Relaxed surfaces of Bi4O4Se3 (Amm2)

Miller indices refer to the conventional cell with roughly a = 8.4 Å, b = 4.0 Å, c = 13.3 Å. A slab's termination, or an adsorbate's site, needn't be the most stable one. Unless it was free, the lattice is the bulk crystal's, which may come from another functional.

A (113) slab (16 Bi, 16 O and 12 Se atoms), relaxed in r2SCAN with the first 16 atoms held:
44
Lattice="8.8727 0 0 2.6013 8.8786 0 0 0 25.4143" pbc="T T F"
O 4.526 3.816 10.741
Bi 3.683 5.962 10.701
Bi 6.852 7.738 11.522
O 3.496 1.196 11.632
Se 9.78 8.71 11.835
O 4.526 7.614 12.071
Bi 1.246 0.989 12.224
Se 7.179 2.137 12.643
O 3.202 5.237 12.772
Bi 4.251 3.092 13.005
Se 6.634 5.097 13.169
O 1.925 2.845 13.511
Bi 9.954 4.991 13.472
Bi 4.251 6.767 14.293
O 0.895 0.226 14.403
Se 7.179 7.739 14.606
O 8.461 7.152 7.475
Bi 9.541 5.284 7.711
Se 3.141 6.316 7.654
O 6.953 4.813 8.043
Bi 6.338 6.831 7.969
Se 0.988 0.552 8.877
Bi 9.443 8.745 8.981
O 6.045 1.993 9.21
Bi 3.873 1.911 9.543
O 7.188 8.61 9.467
Se 0.848 2.823 9.729
Bi 6.823 3.918 10.011
O 5.859 6.31 10.061
Se 9.338 5.98 10.391
O 10.791 6.579 14.878
Bi 7.434 0.158 15.132
Se 4.606 1.264 15.439
O 9.419 4.322 15.503
Bi 1.557 1.918 15.797
Bi 7.264 3.996 15.937
Se 4.104 4.163 15.959
O 8.22 1.931 16.146
Bi 10.323 5.876 16.905
O 9.515 7.902 16.974
O 7.976 5.598 17.307
Se 4.401 7.042 17.404
Bi 7.258 7.638 17.369
Se 1.824 0.393 18.246

A (100) slab (16 Bi, 16 O and 12 Se atoms), relaxed in r2SCAN:
44
Lattice="3.9226 0 0 0 13.2821 0 0 0 31.2182" pbc="T T F"
O 1.961 1.019 7.4
Bi 0 12.927 7.424
Se 1.961 10.925 7.91
Se 0 4.203 8.418
Bi 1.961 2.182 9.121
O 0 0.605 9.444
O 1.961 7.843 9.805
Bi 0 9.146 9.786
Se 0 4.447 10.794
Se 1.961 10.746 11.519
Bi 0 13.234 11.543
O 1.961 1.071 11.613
Bi 1.961 6.737 11.629
O 0 7.938 11.712
Bi 1.961 2.588 13.277
O 0 1.484 13.425
Bi 0 9.343 13.563
O 1.961 8.119 13.719
Se 0 5.096 14.218
Se 1.961 11.471 14.555
O 1.961 1.724 15.389
Bi 0 0.43 15.555
Bi 1.961 7.072 15.663
O 0 8.365 15.829
Se 0 4.83 16.663
Se 1.961 11.737 17.001
O 0 1.478 17.499
Bi 1.961 2.701 17.655
O 1.961 8.125 17.793
Bi 0 9.229 17.941
O 1.961 1.296 19.507
Bi 0 0.096 19.589
O 0 7.712 19.605
Se 0 4.105 19.699
Bi 1.961 6.593 19.675
Se 1.961 11.088 20.424
O 0 1.201 21.413
Bi 1.961 2.505 21.432
O 1.961 7.246 21.774
Bi 0 8.823 22.097
Se 1.961 10.844 22.8
Se 0 4.284 23.309
Bi 1.961 6.286 23.794
O 0 7.66 23.818

A (113) slab (16 Bi, 16 O and 12 Se atoms), relaxed in r2SCAN with the first 18 atoms held:
44
Lattice="8.8727 0 0 2.6013 8.8786 0 0 0 24.7621" pbc="T T F"
Se 9.78 8.71 10.314
O 4.526 7.614 10.551
Bi 1.246 0.989 10.703
Se 7.179 2.137 11.122
O 3.202 5.237 11.251
Bi 4.251 3.092 11.484
Se 6.634 5.097 11.648
O 1.925 2.845 11.99
Bi 9.954 4.991 11.951
Bi 4.251 6.767 12.772
O 0.895 0.226 12.882
Se 7.179 7.739 13.085
O 10.797 6.643 13.321
Bi 7.517 0.018 13.474
Se 4.577 1.166 13.893
O 9.473 4.266 14.022
Bi 1.649 2.121 14.255
Se 4.033 4.126 14.419
Bi 6.784 0.057 7.599
Se 1.009 0.657 7.61
O 6.085 2.101 7.81
O 7.232 8.744 7.925
Bi 3.824 1.927 8.053
Se 9.677 3.017 8.168
O 5.771 6.109 8.508
Se 9.223 6.092 8.803
Bi 6.846 3.955 8.861
Bi 3.748 5.999 9.203
O 4.512 3.821 9.307
Bi 6.877 7.501 9.73
O 3.472 1.362 10.114
O 8.148 1.904 14.739
Bi 7.321 4.291 14.738
Bi 10.424 5.678 15.569
O 9.661 8.383 15.608
O 8.248 5.905 15.836
Se 4.56 6.797 15.912
Bi 7.405 8.059 15.969
Se 1.846 0.207 16.646
O 6.803 3.431 16.636
Bi 7.698 1.363 16.802
O 5.403 1.226 17.096
Bi 4.647 3.193 17.079
Se 1.561 3.285 17.096

A (102) slab (8 Bi, 8 O and 6 Se atoms), relaxed in r2SCAN with the first 10 atoms held:
22
Lattice="3.9226 0 0 1.9613 10.6917 0 0 0 23.8004" pbc="T T F"
O 1.961 3.258 9.73
Bi 1.961 0.988 10.371
Se 1.961 6.585 10.688
Bi 3.923 4.16 10.763
O 3.923 1.777 11.366
O 3.923 10.537 12.435
Bi 3.923 8.261 12.802
Se 1.961 4.711 13.101
Bi 3.923 0.645 13.549
O 1.961 8.941 13.66
O 1.961 6.091 7.406
Bi 1.961 3.962 7.653
Se 3.923 0.79 7.992
Bi 3.923 6.997 8.385
O 3.923 4.604 8.45
Se 1.961 9.373 9.172
Se 1.961 2.764 14.565
O 3.923 7.429 14.843
Bi 3.923 5.342 15.502
Bi 1.961 8.493 15.894
Se 3.923 10.58 15.984
O 1.961 6.069 16.333

A (213) slab (20 Bi, 20 O and 15 Se atoms), relaxed in r2SCAN with the first 20 atoms held:
55
Lattice="8.8727 0 0 -3.6701 10.2318 0 0 0 26.0441" pbc="T T F"
Bi -2.425 8.518 10.887
Se 3.509 9.509 11.601
Bi 6.852 4.972 12.039
Bi 4.251 0.098 12.209
O 4.526 4.705 12.535
O 3.202 2.226 12.565
Se 0.907 5.823 12.603
O -1.745 9.955 12.629
O 6.097 7.192 12.778
Se 6.634 1.985 12.909
Bi 1.082 1.8 13.172
Bi 3.847 6.833 13.291
Se 0.907 7.824 14.005
Bi 4.251 3.287 14.443
Bi -2.021 8.645 14.613
O 1.925 3.02 14.939
O 0.6 0.541 14.969
Se 7.179 4.138 15.008
O 4.526 8.27 15.033
O 3.496 5.507 15.183
Bi 0.291 3.501 7.63
Bi 3.081 8.387 7.615
Se -2.648 8.924 7.609
O 6.985 3.19 7.932
Se 2.803 5.222 7.936
O -0.539 5.505 7.852
O 0.94 8.115 7.941
O 6.052 0.078 8.333
Bi 6.245 5.229 8.441
Bi 0.15 10.098 8.527
Se 0.74 0.722 8.883
Bi 0.639 6.509 9.432
Bi 6.736 1.734 9.718
O 4.465 1.491 10.159
O 5.774 4.008 10.199
O -1.76 6.372 10.206
Se 3.561 7.49 10.151
Se 0.436 3.476 10.36
O -0.195 9.052 10.385
Bi 3.658 3.528 10.771
Se 4.115 0.155 15.533
Bi 7.298 0.097 15.612
Bi 1.159 5.229 15.758
Se -1.723 6.441 16.56
Bi 1.42 1.77 16.791
Bi 4.187 6.945 17.01
O 8.107 1.536 17.085
O 1.819 6.815 17.203
O 0.716 3.786 17.346
O 3.133 9.158 17.367
Se 4.485 2.755 17.555
Bi 7.311 3.511 17.655
Se -2.187 8.692 17.738
Bi 1.104 8.723 17.732
Se 4.434 4.681 18.941
